Relaxed point defects in Li6CdGe3Te2S8 (C2)

Each is one defect in a periodic cell, named by the atoms that it adds and removes. Nearby atoms may have rearranged, and its site needn't be the most stable one. Unless it was free, the lattice is the bulk crystal's, which may come from another functional.

Cd in place of one S atom (Cd4Ge9Li18S23Te6, charge +1, atomic moments summing to 0.6 μB), loosely relaxed in r2SCAN:
60
Lattice="6.1872 -8.6326 0.0012 6.1872 8.6326 0.0012 -0.0632 0 12.6009" pbc="T T T"
Ge 6.191 8.408 0.092
Ge 6.095 -3.56 0.218
S 10.583 -1.335 0.632
S 4.563 1.499 0.611
Li 8.88 0.256 1.296
Li 2.912 3.209 1.277
Li 2.704 -2.312 1.375
Te 6.924 4.323 1.911
Te 6.871 -7.142 1.958
Te 6.765 -1.483 1.985
Li 4.711 6.016 2.625
Li 4.701 -5.573 2.694
Li 4.776 0.313 2.698
S 9.259 -4.207 3.39
S 3.061 -1.219 3.427
S 9.218 1.505 3.36
Ge 7.495 -3.012 3.925
Ge 7.483 2.717 3.914
Ge 1.265 -0.086 3.982
S 5.663 -4.226 4.416
S 5.629 7.345 4.418
S 5.683 1.567 4.52
Li 3.775 -2.852 5.07
Li 9.845 -0.025 5.136
Li 3.669 2.85 5.103
S 8.103 4.221 5.451
S 8.116 -1.691 5.635
S 1.867 1.265 5.648
Cd 6.114 5.622 6.244
Cd 6.127 -5.853 6.345
Cd 6.207 -0.185 6.368
S 4.266 4.1 7.108
S 4.253 -1.686 7.158
S 10.377 1.278 7.195
Li 8.498 2.989 7.369
Li 2.464 -0.056 7.608
Li 8.645 -2.922 7.665
S 6.674 7.231 8.199
S 6.677 -4.256 8.276
S 6.768 1.513 8.288
Ge 11.089 -0.201 8.741
Ge 4.926 2.729 8.743
Ge 4.882 -3.064 8.804
S 3.089 -4.303 9.344
S 3.199 1.511 9.297
S 9.258 -1.246 9.366
Li 9.112 1.813 9.558
Li 7.786 -5.489 10.028
Li 7.665 6.018 10.044
Li 7.298 -0.004 10.156
Te 5.639 -7.205 10.692
Te 5.531 4.36 10.697
Te 5.375 -1.679 10.926
Li 9.477 -2.546 11.429
Li 3.402 0.363 11.398
S 8.036 1.555 11.942
Cd 3.707 -5.067 11.962
S 7.998 -4.33 12.048
S 1.738 -1.313 12.046
Ge 6.213 2.683 12.574

Cd in place of one S atom (Cd4Ge9Li18S23Te6, charge +3, atomic moments summing to 0.6 μB), loosely relaxed in r2SCAN:
60
Lattice="6.1872 -8.6326 0.0012 6.1872 8.6326 0.0012 -0.0632 0 12.6009" pbc="T T T"
S 4.35 1.431 0.485
S 4.355 -4.188 0.624
S 10.573 -1.349 0.597
Li 2.799 3.154 1.148
Li 2.719 -2.534 1.212
Li 9.076 0.404 1.25
Te 6.821 -1.393 1.803
Te 6.829 -7.18 1.918
Te 6.788 4.254 1.862
Li 4.602 -5.628 2.459
Li 4.63 0.255 2.505
Li 4.799 6.073 2.562
S 3.165 4.404 3.205
S 3.043 -1.36 3.269
S 9.22 1.518 3.36
Ge 7.706 -2.91 3.671
Ge 1.272 -0.186 3.825
Ge 7.431 2.689 3.843
S 5.625 1.469 4.289
S 5.699 7.24 4.422
Li 10.035 0.019 5.031
Li 3.734 2.825 4.963
Li 2.971 -2.734 5.107
S 8.215 -1.601 5.501
S 1.996 1.169 5.48
S 7.995 3.971 5.591
Cd 6.109 -3.361 5.711
Cd 6.286 0.029 6.226
Cd 6.083 5.527 6.344
Cd 6.357 -6.65 6.883
S 4.39 -1.839 6.891
S 4.176 4.006 7.001
S 10.293 1.073 7.177
Li 2.496 -0.189 7.452
Li 8.761 -2.948 7.576
Li 8.556 2.76 7.608
S 6.623 -4.328 8.033
S 6.622 1.449 8.248
S 6.641 7.24 8.185
Ge 4.786 2.646 8.667
Ge 4.783 -3.133 8.757
Ge 10.97 -0.316 8.815
S 3.017 1.429 9.138
S 3.029 -4.269 9.274
S 9.238 -1.502 9.37
Li 7.66 -5.607 9.979
Li 7.654 0.176 10.005
Li 7.558 5.975 10.011
Te 5.472 -1.478 10.605
Te 5.452 4.225 10.637
Te 5.452 -7.238 10.671
Li 3.261 0.282 11.25
Li 9.548 -2.65 11.438
Li 9.488 3.157 11.409
S 7.858 -4.301 11.953
S 1.687 -1.386 11.995
S 7.875 1.413 12.022
Ge 6.095 -3.166 12.533
Ge 6.081 2.549 12.546
Ge 6.116 8.383 12.599

Cd in place of one S atom (Cd4Ge9Li18S23Te6, charge -1, atomic moments summing to 0.6 μB), loosely relaxed in r2SCAN:
60
Lattice="6.1872 -8.6326 0.0012 6.1872 8.6326 0.0012 -0.0632 0 12.6009" pbc="T T T"
S 10.678 -1.335 0.593
S 4.461 1.526 0.584
S 4.527 -4.206 0.667
Li 9.11 0.433 1.082
Li 2.847 3.27 1.207
Li 2.858 -2.613 1.349
Te 7.057 -1.289 1.66
Te 6.861 -7.073 1.766
Te 6.815 4.311 1.913
Li 4.832 0.074 2.521
Li 4.677 -5.636 2.647
Li 4.634 5.997 2.629
S 9.158 -4.195 3.307
S 9.13 1.481 3.282
S 3.357 -1.645 3.502
Ge 1.42 -0.241 3.774
Ge 7.39 -2.896 3.858
Ge 7.382 2.674 3.873
S 5.57 1.472 4.346
S 5.771 7.117 4.418
Cd 4.946 -3.628 4.772
Li 10.036 -0.076 4.98
Li 3.557 2.784 4.952
Li 2.415 -2.421 5.483
S 8.261 -1.555 5.537
S 1.83 1.178 5.523
S 7.904 3.962 5.636
Cd 5.888 -5.947 5.856
Cd 6.297 -0.143 6.206
Cd 5.874 5.455 6.345
S 4.337 -1.794 6.889
S 10.385 1.108 7.062
S 4.052 3.937 7.084
Li 8.538 -2.923 7.524
Li 2.414 -0.026 7.526
Li 8.644 2.727 7.612
S 6.635 -4.355 8.048
S 6.631 1.443 8.203
S 6.674 7.15 8.153
Ge 4.907 -3.127 8.637
Ge 11.042 -0.261 8.667
Ge 4.814 2.619 8.723
S 3.109 -4.23 9.247
S 9.308 -1.451 9.3
S 3.095 1.414 9.336
Li 7.638 -5.531 9.894
Li 7.681 0.193 9.994
Li 7.663 5.992 10.022
Te 5.553 -7.283 10.606
Te 5.532 -1.497 10.597
Te 5.501 4.28 10.64
Li 9.596 -2.564 11.397
Li 3.435 0.248 11.403
Li 9.687 3.286 11.362
S 7.974 -4.263 11.908
S 8.015 1.628 11.897
S 1.808 -1.416 12.067
Ge 6.241 -3.093 12.574
Ge 6.184 2.638 12.568
Ge 6.219 8.408 12.591

Cd in place of one S atom (Cd4Ge9Li18S23Te6, charge -3, atomic moments summing to 0.5 μB), loosely relaxed in r2SCAN:
60
Lattice="6.1872 -8.6326 0.0012 6.1872 8.6326 0.0012 -0.0632 0 12.6009" pbc="T T T"
Ge 6.169 -3.166 0.002
Ge 6.04 8.28 0.371
S 4.411 -4.341 0.593
S 10.347 -1.799 0.559
S 4.48 1.711 0.569
Li 3.814 4.176 0.552
Li 8.88 0.022 1.277
Li 2.928 -2.514 1.361
Te 6.58 -1.436 1.878
Te 7.007 4.273 1.927
Te 1.395 1.943 2.242
Li 4.526 0.367 2.521
Li 4.915 -5.609 2.619
Li 4.99 6.074 2.566
S 9.254 1.493 3.271
Cd 3.243 3.915 3.351
S 3.087 -1.268 3.506
Ge 7.328 -3.104 3.873
Ge 7.499 2.664 3.901
Ge 1.426 0.099 3.992
S 5.727 7.542 4.246
S 5.686 1.428 4.343
S 5.39 -4.215 4.512
Li 9.808 -0.072 4.998
Li 3.533 -2.938 5.162
S 7.898 -1.5 5.417
S 7.994 4.018 5.62
Li 4.043 2.267 5.849
S 3.874 4.502 5.782
S 1.889 1.196 5.907
Cd 6.034 5.658 6.023
Cd 6.061 -5.88 6.302
Cd 6.116 -0.158 6.427
S 10.348 1.17 7.008
S 4.132 -1.657 7.121
Li 8.543 -2.924 7.191
Li 8.501 2.698 7.647
Li 2.301 -0.173 7.843
S 6.526 7.062 8.133
S 6.64 -4.227 8.21
S 6.609 1.359 8.339
Ge 10.959 -0.262 8.639
Ge 4.632 2.663 8.6
Ge 4.809 -3.054 8.724
S 9.191 -1.507 9.07
S 3.056 -4.244 9.291
S 2.988 1.36 9.523
Li 7.442 -5.703 10.002
Li 7.645 0.086 10.023
Li 7.594 6.014 10.104
Te 5.408 -7.478 10.678
Te 5.423 -1.482 10.723
Te 5.559 4.223 10.655
Li 9.459 -2.654 11.129
Li 9.67 3.095 11.293
Li 3.181 0.264 11.608
S 7.844 -4.335 11.95
S 8.076 1.422 12.005
S 1.637 -1.509 12.187
Ge 6.306 2.602 12.521

Cd in place of one Te atom (Cd4Ge9Li18S24Te5, charge +2), relaxed in r2SCAN:
60
Lattice="6.1872 -8.6326 0.0012 6.1872 8.6326 0.0012 -0.0632 0 12.6009" pbc="T T T"
Ge 6.167 -3.084 0.034
Ge 6.167 8.53 0.047
S 4.462 -4.419 0.585
S 10.613 -1.341 0.631
S 4.374 1.524 0.584
Cd 6.416 -6.278 0.856
Li 8.922 0.244 1.239
Li 3.387 3.629 1.179
Li 2.64 -2.615 1.252
Te 6.798 4.222 1.942
Te 6.761 -1.473 1.97
Li 4.657 0.312 2.598
Li 4.77 6.042 2.608
Li 4.145 -5.134 2.832
S 9.235 1.465 3.278
S 9.306 -4.193 3.367
S 3.075 -1.381 3.363
Ge 7.5 -3.087 3.919
Ge 7.464 2.603 3.902
S 5.749 -4.399 4.365
Ge 1.434 -0.499 4.393
S 5.677 1.416 4.434
S 5.705 7.193 4.49
Li 9.83 -0.123 4.976
Li 3.78 2.793 5.011
Li 3.84 -3.036 5.124
S 8.15 4.012 5.508
S 8.083 -1.719 5.566
S 1.916 1.21 5.599
Cd 6.042 -5.997 6.374
Cd 6.18 -0.224 6.371
Cd 6.203 5.36 6.425
S 10.325 1.1 6.955
S 4.219 -1.7 7.076
S 4.202 3.982 7.062
Li 8.591 -3.05 7.53
Li 8.61 2.756 7.581
Li 2.447 -0.11 7.68
S 6.614 -4.308 8.202
S 6.654 1.457 8.236
S 6.654 7.172 8.151
Ge 10.976 -0.31 8.57
Ge 4.807 -3.116 8.707
Ge 4.84 2.642 8.735
S 9.232 -1.471 9.206
S 3.014 -4.222 9.267
S 3.077 1.494 9.328
Li 7.572 -5.587 9.987
Li 7.682 0.191 9.994
Li 7.636 6.076 10.085
Te 5.424 -7.335 10.482
Te 5.519 -1.509 10.679
Te 5.535 4.266 10.677
Li 9.518 3.072 11.233
Li 9.709 -2.502 11.312
Li 3.37 0.294 11.375
S 7.917 1.439 12.017
S 1.713 -1.272 12.11
S 7.8 -4.463 12.188
Ge 6.143 2.574 12.574

Cd in place of one Te atom (Cd4Ge9Li18S24Te5, charge +4), loosely relaxed in r2SCAN:
60
Lattice="6.1872 -8.6326 0.0012 6.1872 8.6326 0.0012 -0.0632 0 12.6009" pbc="T T T"
Ge 6.078 2.525 0.02
Ge 6.198 -2.753 0.104
S 10.487 -1.53 0.64
S 4.246 1.469 0.608
S 4.442 -4.09 0.655
Li 8.932 0.321 1.231
Li 3.14 3.472 1.308
Li 2.499 -2.588 1.355
Te 6.776 4.173 1.943
Te 6.841 -1.32 2.107
Li 4.644 0.352 2.663
Li 4.822 5.931 2.678
Li 4.344 -5.133 2.848
S 9.354 1.508 3.252
S 9.329 -4.189 3.418
S 3.079 -1.377 3.36
Ge 7.55 2.586 3.893
Ge 7.559 -3.048 3.982
S 5.792 -4.304 4.442
Ge 1.457 -0.494 4.409
S 5.758 1.425 4.453
S 5.713 7.219 4.493
Li 9.86 -0.083 4.945
Li 3.847 2.78 5.016
Li 3.873 -3.002 5.123
S 8.222 4.015 5.482
S 8.159 -1.672 5.616
S 1.979 1.216 5.589
Cd 6.205 5.281 6.277
Cd 6.2 -5.929 6.367
Cd 6.199 -0.243 6.375
S 10.425 1.17 6.945
S 4.246 -1.722 7.11
S 4.204 4.005 7.059
Li 8.58 -3.072 7.511
Li 2.524 -0.093 7.64
Li 8.609 2.801 7.569
S 6.72 7.145 8.072
S 6.666 1.488 8.2
S 6.66 -4.307 8.282
Ge 10.997 -0.476 8.25
Ge 4.841 2.631 8.695
Ge 4.861 -3.095 8.754
S 9.292 -1.427 9.166
S 3.139 -4.315 9.331
S 3.056 1.507 9.289
Li 7.755 0.317 9.948
Li 7.642 5.896 9.94
Li 7.737 -5.47 10.002
Te 5.553 -1.37 10.631
Te 11.295 1.156 10.593
Te 5.497 4.223 10.68
Li 9.568 -2.697 11.205
Li 3.37 0.317 11.3
Li 9.101 3.418 11.52
S 1.668 -1.347 12.003
S 7.823 1.447 12.04
Ge 5.835 7.912 12.112
S 7.84 -4.18 12.188
Cd 6.028 -5.841 12.51

Cd in place of one Te atom (Cd4Ge9Li18S24Te5, charge -2), loosely relaxed in r2SCAN:
60
Lattice="6.1872 -8.6326 0.0012 6.1872 8.6326 0.0012 -0.0632 0 12.6009" pbc="T T T"
Ge 6.111 8.363 0.048
S 4.405 -4.203 0.576
S 10.524 -1.537 0.566
S 3.525 1.561 0.871
Li 3.271 3.842 1.069
Li 9.01 0.208 1.177
Li 2.656 -2.568 1.357
Cd 1.279 1.179 1.708
Te 6.768 4.129 1.844
Te 6.725 -1.365 1.942
Li 4.561 -5.422 2.597
Li 4.43 0.255 2.6
Li 4.813 6.031 2.648
S 9.241 1.475 3.289
S 9.209 -4.148 3.367
S 2.948 -1.386 3.49
Ge 7.455 2.67 3.834
Ge 7.435 -2.989 3.896
Ge 1.211 -0.017 3.99
S 5.682 -4.295 4.384
S 5.647 1.453 4.36
S 5.627 7.254 4.495
Li 9.856 -0.102 5.01
Li 3.662 2.77 5.04
Li 3.665 -3.005 5.06
S 8.082 3.99 5.541
S 8.025 -1.648 5.577
S 1.959 1.201 5.785
Cd 6.104 -0.123 6.309
Cd 6.144 5.514 6.26
Cd 6.219 -5.922 6.356
S 4.215 -1.679 7.038
S 10.419 1.207 6.965
S 4.233 4.004 7.069
Li 8.648 -2.999 7.506
Li 8.629 2.767 7.576
Li 2.426 -0.125 7.688
S 6.654 -4.21 8.239
S 6.66 1.463 8.224
S 6.656 7.167 8.167
Ge 11.057 -0.199 8.601
Ge 4.835 -3.006 8.715
Ge 4.845 2.668 8.774
S 9.289 -1.387 9.144
S 3.091 -4.211 9.248
S 3.093 1.474 9.344
Li 7.63 -5.545 10.022
Li 7.732 0.205 10.002
Li 7.497 5.88 10.022
Te 5.57 -7.318 10.549
Te 5.436 -1.355 10.688
Te 5.513 4.115 10.778
Li 9.605 -2.59 11.216
Li 9.76 3.2 11.257
Li 3.099 0.28 11.52
S 8.347 1.467 11.876
S 7.854 -4.153 11.968
S 1.596 -1.56 12.016
Ge 6.096 -3.024 12.594
Ge 6.257 2.044 12.567

Cd in place of one Te atom (Cd4Ge9Li18S24Te5, charge +3, atomic moments summing to 0.6 μB), loosely relaxed in r2SCAN:
60
Lattice="6.1872 -8.6326 0.0012 6.1872 8.6326 0.0012 -0.0632 0 12.6009" pbc="T T T"
Ge 6.171 -3.015 0.047
Cd 6.287 -6.218 0.569
S 4.451 -4.369 0.573
S 10.577 -1.317 0.624
S 4.378 1.483 0.6
Li 3.328 3.531 1.25
Li 2.584 -2.612 1.289
Li 8.881 0.29 1.28
Te 6.767 -1.451 2.003
Te 6.795 4.208 1.957
Li 4.657 0.306 2.637
Li 4.802 6.033 2.624
Li 4.148 -5.108 2.841
S 9.271 1.476 3.309
S 9.34 -4.173 3.392
S 3.079 -1.405 3.373
Ge 7.521 -3.089 3.935
Ge 7.484 2.594 3.924
S 5.773 -4.404 4.368
Ge 1.451 -0.515 4.417
S 5.692 1.42 4.454
S 5.711 7.196 4.515
Li 9.827 -0.132 4.996
Li 3.802 2.8 5.023
Li 3.873 -3.047 5.131
S 8.172 4.01 5.517
S 8.085 -1.717 5.588
S 1.947 1.199 5.608
Cd 6.087 -6.005 6.354
Cd 6.176 -0.228 6.379
Cd 6.209 5.339 6.4
S 10.349 1.106 6.997
S 4.217 -1.706 7.082
S 4.208 3.997 7.079
Li 8.574 -3.063 7.532
Li 8.591 2.764 7.583
Li 2.471 -0.104 7.685
S 6.61 -4.322 8.209
S 6.656 1.461 8.24
S 6.672 7.156 8.159
Ge 10.972 -0.389 8.518
Ge 4.81 -3.119 8.706
Ge 4.848 2.647 8.736
S 9.24 -1.487 9.237
S 3.022 -4.234 9.267
S 3.077 1.508 9.322
Li 7.644 -5.525 9.98
Li 7.693 0.213 9.992
Li 7.631 6.016 10.066
Te 5.401 -7.264 10.424
Te 5.523 -1.482 10.663
Te 5.531 4.255 10.707
Li 9.633 -2.614 11.328
Li 3.423 0.334 11.34
Li 9.439 3.125 11.262
S 7.92 1.432 12.028
S 1.728 -1.223 12.092
S 7.813 -4.412 12.186
Ge 6.02 8.406 12.426
Ge 6.139 2.553 12.598

Cd in place of one Te atom (Cd4Ge9Li18S24Te5, charge +1, atomic moments summing to 0.6 μB), loosely relaxed in r2SCAN:
60
Lattice="6.1872 -8.6326 0.0012 6.1872 8.6326 0.0012 -0.0632 0 12.6009" pbc="T T T"
Ge 6.178 8.516 0.03
Ge 6.201 -3.143 0.07
S 4.51 -4.481 0.642
S 10.62 -1.349 0.618
S 4.403 1.484 0.587
Cd 6.472 -6.351 1.034
Li 8.948 0.255 1.245
Li 3.403 3.561 1.229
Li 2.679 -2.555 1.286
Te 6.782 4.242 1.946
Te 6.807 -1.507 1.969
Li 4.656 0.218 2.601
Li 4.694 6.062 2.655
Li 4.082 -5.09 2.908
S 3.043 -1.371 3.338
S 9.21 1.468 3.294
S 9.256 -4.244 3.392
Ge 7.475 -3.097 3.947
Ge 1.28 -0.148 3.91
Ge 7.435 2.607 3.914
S 5.695 -4.343 4.424
S 5.64 1.421 4.426
S 5.676 7.228 4.43
Li 9.875 -0.148 4.982
Li 3.73 -2.928 5.098
Li 3.694 2.754 5.077
S 8.124 4.015 5.511
S 8.081 -1.717 5.577
S 1.938 1.174 5.617
Cd 6.155 -6.052 6.343
Cd 6.186 5.51 6.274
Cd 6.168 -0.217 6.354
S 10.347 1.119 6.969
S 4.235 -1.704 7.108
S 4.255 4.025 7.056
Li 8.609 -3.051 7.543
Li 2.411 -0.125 7.61
Li 8.621 2.77 7.57
S 6.64 -4.333 8.211
S 6.674 1.456 8.231
S 6.639 7.169 8.173
Ge 10.98 -0.293 8.583
Ge 4.837 -3.139 8.706
Ge 4.857 2.652 8.704
S 9.234 -1.457 9.227
S 3.043 -4.241 9.288
S 3.107 1.479 9.298
Li 7.599 -5.619 9.995
Li 7.673 0.192 10.006
Li 7.631 6.052 10.066
Te 5.435 -7.323 10.493
Te 5.538 -1.567 10.712
Te 5.535 4.256 10.678
Li 9.667 -2.554 11.33
Li 9.553 3.076 11.269
Li 3.393 0.284 11.354
S 7.936 1.449 12.023
S 1.722 -1.286 12.081
S 7.831 -4.524 12.22
Ge 6.153 2.575 12.589

Cd in place of one Ge atom (Cd4Ge8Li18S24Te6, charge -2), relaxed in r2SCAN:
60
Lattice="6.1872 -8.6326 0.0012 6.1872 8.6326 0.0012 -0.0632 0 12.6009" pbc="T T T"
Cd 6.188 -3.438 0.003
Ge 6.187 2.525 0.001
Ge 6.188 8.432 0.001
S 10.584 -1.318 0.583
S 4.42 1.394 0.598
S 4.069 -4.463 0.654
Li 2.75 -2.643 1.222
Li 8.912 0.306 1.339
Li 2.875 3.179 1.268
Te 6.799 -7.148 1.933
Te 6.71 4.253 1.928
Te 6.852 -1.452 1.998
Li 4.597 -5.503 2.606
Li 4.777 0.175 2.634
Li 4.613 6.004 2.573
S 3.008 -1.345 3.287
S 9.229 -4.222 3.408
S 9.195 1.522 3.432
Ge 7.468 -2.993 3.918
Ge 1.259 -0.164 3.862
Ge 7.415 2.695 3.919
S 5.677 -4.275 4.4
S 5.64 7.249 4.383
S 5.606 1.516 4.465
Li 3.701 -2.976 4.935
Li 9.841 -0.114 5.083
Li 3.656 2.825 5.081
S 1.879 1.181 5.549
S 8.068 4.11 5.532
S 8.111 -1.722 5.676
Cd 6.155 -5.904 6.303
Cd 6.156 -0.215 6.302
Cd 6.156 5.616 6.303
S 4.202 -1.722 6.928
S 10.432 1.178 7.055
S 4.244 4.108 7.071
Li 2.471 -0.114 7.518
Li 8.655 2.826 7.521
Li 8.611 -2.976 7.668
S 6.706 1.518 8.138
S 6.634 -4.272 8.203
S 6.673 7.251 8.222
Ge 4.844 -2.992 8.688
Ge 11.052 -0.165 8.742
Ge 4.896 2.696 8.685
S 3.082 -4.221 9.194
S 3.116 1.524 9.169
S 9.302 -1.345 9.315
Li 7.713 -5.501 9.996
Li 7.533 0.175 9.967
Li 7.7 6.004 10.029
Te 5.461 -1.451 10.609
Te 5.512 -7.148 10.67
Te 5.603 4.254 10.676
Li 3.399 0.308 11.263
Li 9.435 3.176 11.333
Li 9.561 -2.642 11.379
S 8.242 -4.462 11.947
S 1.729 -1.317 12.019
S 7.89 1.393 12.005

Cd in place of one Ge atom (Cd4Ge8Li18S24Te6, charge -1, atomic moments summing to 0.6 μB), loosely relaxed in r2SCAN:
60
Lattice="6.1872 -8.6326 0.0012 6.1872 8.6326 0.0012 -0.0632 0 12.6009" pbc="T T T"
Cd 6.194 -3.267 0.002
Ge 6.186 8.423 0.001
S 4.122 -4.514 0.623
S 10.587 -1.336 0.596
S 4.438 1.402 0.625
Li 2.878 -2.558 1.177
Li 8.944 0.342 1.319
Li 2.87 3.132 1.326
Te 6.809 -7.182 1.946
Te 6.858 4.244 1.904
Te 6.888 -1.421 2.047
Li 4.639 -5.528 2.631
Li 4.699 5.994 2.572
Li 4.779 0.199 2.664
S 3.037 -1.353 3.286
S 9.283 -4.215 3.394
S 9.238 1.501 3.429
Ge 7.513 -3.01 3.932
Ge 1.281 -0.181 3.877
Ge 7.474 2.685 3.936
S 5.71 -4.272 4.392
S 5.662 7.242 4.384
S 5.642 1.539 4.454
Li 3.726 -2.977 4.945
Li 9.867 -0.126 5.09
Li 3.67 2.823 5.075
S 1.89 1.183 5.545
S 8.092 4.113 5.54
S 8.114 -1.712 5.671
Cd 6.153 -5.919 6.303
Cd 6.158 -0.204 6.3
Cd 6.156 5.597 6.303
S 4.2 -1.708 6.932
S 10.416 1.181 7.061
S 4.221 4.111 7.064
Li 2.443 -0.127 7.511
Li 8.639 2.823 7.53
Li 8.588 -2.977 7.66
S 6.601 -4.268 8.21
S 6.67 1.535 8.151
S 6.646 7.243 8.222
Ge 4.8 -3.007 8.672
Ge 11.025 -0.183 8.728
Ge 4.84 2.684 8.667
S 3.028 -4.21 9.206
S 3.075 1.499 9.172
S 9.271 -1.356 9.322
Li 7.533 0.197 9.943
Li 7.672 -5.533 9.961
Li 7.613 5.995 10.031
Te 5.42 -1.419 10.559
Te 5.502 -7.182 10.656
Te 5.459 4.244 10.696
Li 3.366 0.346 11.285
Li 9.447 3.142 11.276
Li 9.431 -2.576 11.426
S 8.176 -4.539 11.98
S 1.721 -1.332 12.004
S 7.887 1.405 11.976
Ge 6.13 2.538 12.598

Ge in place of one S atom (Cd3Ge10Li18S23Te6, charge -2), loosely relaxed in r2SCAN:
60
Lattice="6.1872 -8.6326 0.0012 6.1872 8.6326 0.0012 -0.0632 0 12.6009" pbc="T T T"
Ge 0.237 -0.213 0.246
S 4.349 -4.184 0.357
S 10.67 -1.424 0.539
S 4.391 1.537 0.599
Li 2.841 -2.455 1.172
Li 8.984 0.149 1.169
Li 2.74 3.226 1.419
Te 6.853 -1.513 1.906
Te 6.878 4.292 1.916
Li 3.968 -5.458 2.266
Te 6.513 -6.548 2.529
Li 4.742 0.196 2.553
Li 4.773 6.129 2.562
S 2.913 -1.174 3.257
S 9.034 1.4 3.331
S 3.289 4.499 3.395
Ge 7.529 -3.219 3.95
Ge 7.332 2.645 3.9
Ge 1.236 0.072 4.031
Ge 5.576 -4.662 4.211
S 5.526 1.47 4.426
S 5.677 7.337 4.417
Li 3.482 -2.936 4.865
Li 9.882 -0.085 5.064
Li 3.6 2.803 5.079
S 8.117 -1.678 5.547
S 7.983 4.044 5.526
S 2.01 1.115 5.841
Cd 6.165 -5.974 6.344
Cd 6.181 -0.221 6.264
Cd 6.076 5.601 6.262
S 4.269 -1.781 6.951
S 10.418 1.11 7.09
S 4.206 4.048 7.079
Li 8.665 2.751 7.483
Li 8.618 -2.928 7.564
Li 2.483 -0.242 7.721
S 6.728 -4.285 8.246
S 6.672 1.475 8.164
S 6.633 7.15 8.213
Ge 4.901 -3.109 8.651
Ge 4.862 2.666 8.711
Ge 11.046 -0.218 8.777
S 3.115 -4.271 9.155
S 9.274 -1.417 9.31
S 3.138 1.469 9.328
Li 7.608 -5.601 10.049
Li 7.681 0.233 9.977
Li 7.669 5.906 9.972
Te 5.572 -1.476 10.597
Te 5.556 -7.294 10.7
Te 5.523 4.284 10.657
Li 9.638 3.094 11.171
Li 9.568 -2.597 11.397
Li 3.407 0.195 11.386
S 1.819 -1.502 11.892
S 7.946 -4.308 12.046
S 7.933 1.518 12
Ge 6.171 -3.134 12.565
Ge 6.132 2.632 12.593

Ge in place of one Te atom (Cd3Ge10Li18S24Te5, charge -2), loosely relaxed in r2SCAN:
60
Lattice="6.1872 -8.6326 0.0012 6.1872 8.6326 0.0012 -0.0632 0 12.6009" pbc="T T T"
Ge 6.165 2.57 0.042
Ge 6.278 8.424 0.257
S 4.4 -4.241 0.582
S 10.614 -1.451 0.56
S 4.292 1.543 0.633
Li 9.086 0.276 1.245
Li 2.788 -2.541 1.27
Li 2.596 3.118 1.304
Ge 6.825 -7.158 1.918
Te 6.806 -1.445 1.924
Te 6.81 4.288 1.93
Li 4.842 -5.595 2.541
Li 4.565 0.207 2.605
Li 4.655 6.004 2.601
S 9.193 -4.227 3.346
S 9.301 1.546 3.305
S 3.009 -1.415 3.375
Ge 1.226 -0.073 3.673
Ge 7.436 -3.052 3.91
Ge 7.49 2.669 3.875
S 5.63 -4.244 4.414
S 5.653 1.463 4.385
S 5.668 7.213 4.388
Li 3.637 -2.973 5.04
Li 9.945 -0.092 4.99
Li 3.656 2.759 5.028
S 1.915 1.149 5.526
S 8.079 -1.66 5.551
S 8.074 4.021 5.577
Cd 6.21 -5.986 6.237
Cd 6.14 5.582 6.24
Cd 6.128 -0.18 6.288
S 10.435 1.183 7.042
S 4.217 -1.699 7.058
S 4.231 4.036 7.056
Li 8.634 -2.964 7.548
Li 2.399 -0.076 7.54
Li 8.632 2.764 7.571
S 6.66 -4.275 8.179
S 6.646 1.462 8.214
S 6.651 7.216 8.2
Ge 4.854 -3.079 8.7
Ge 11.057 -0.173 8.727
Ge 4.838 2.678 8.732
S 9.276 -1.363 9.245
S 3.091 -4.252 9.27
S 3.079 1.492 9.292
Li 7.574 -5.559 10.019
Li 7.641 0.213 10.02
Li 7.623 5.98 10.016
Te 5.516 -7.278 10.729
Te 5.486 -1.454 10.669
Te 5.515 4.263 10.69
Li 9.574 -2.568 11.33
Li 9.58 3.134 11.347
Li 3.249 0.284 11.431
S 7.923 -4.23 11.996
S 1.7 -1.457 12.017
S 7.921 1.465 12.026
Ge 6.128 -3.132 12.598

Ge in place of one Li atom (Cd3Ge10Li17S24Te6, charge +3), loosely relaxed in r2SCAN:
60
Lattice="6.1872 -8.6326 0.0012 6.1872 8.6326 0.0012 -0.0632 0 12.6009" pbc="T T T"
Ge 6.113 2.875 0.009
Ge 6.061 -3.125 0.068
S 4.316 -4.294 0.58
S 10.619 -1.277 0.594
S 4.154 1.726 0.69
Li 8.954 0.393 1.227
Li 2.715 -2.571 1.259
Ge 2.448 3.052 1.323
Te 6.813 -1.476 1.906
Te 6.677 -7.217 1.954
Te 6.785 4.343 2.015
Li 4.695 0.244 2.63
Li 4.72 6.068 2.564
Li 4.507 -5.401 2.651
S 9.166 -4.338 3.138
S 3.084 -1.354 3.31
S 9.235 1.489 3.312
Ge 7.33 -3.072 3.879
Ge 7.489 2.651 3.937
Ge 1.368 -0.241 4.022
S 5.645 -4.343 4.428
S 5.724 1.401 4.417
S 5.699 7.268 4.404
Li 9.906 -0.079 5.01
Li 3.808 2.708 5.048
Li 3.705 -2.958 5.058
S 8.192 -1.828 5.474
S 8.115 4.064 5.537
S 1.962 1.208 5.569
Cd 6.255 -0.27 6.333
Cd 6.198 5.546 6.336
Cd 6.18 -6.005 6.388
S 10.399 1.165 7.014
S 4.246 4.042 7.011
S 4.3 -1.734 7.066
Li 8.64 2.795 7.547
Li 8.648 -3.015 7.583
Li 2.498 -0.124 7.575
S 6.704 -4.321 8.235
S 6.7 1.473 8.182
S 6.679 7.247 8.187
Ge 11.029 -0.224 8.637
Ge 4.881 2.651 8.644
Ge 4.867 -3.152 8.691
S 9.264 -1.365 9.249
S 3.093 -4.275 9.276
S 3.152 1.47 9.269
Li 7.668 -5.645 9.982
Li 7.69 0.291 9.986
Li 7.69 6.011 9.978
Te 5.445 -7.197 10.608
Te 5.46 4.365 10.598
Te 5.628 -1.562 10.659
Li 9.595 -2.481 11.346
Li 3.444 0.252 11.291
Li 9.4 3.105 11.345
S 1.785 -1.338 12
S 7.617 1.459 12.103
S 7.924 -4.34 12.16
Ge 6.144 8.374 12.425
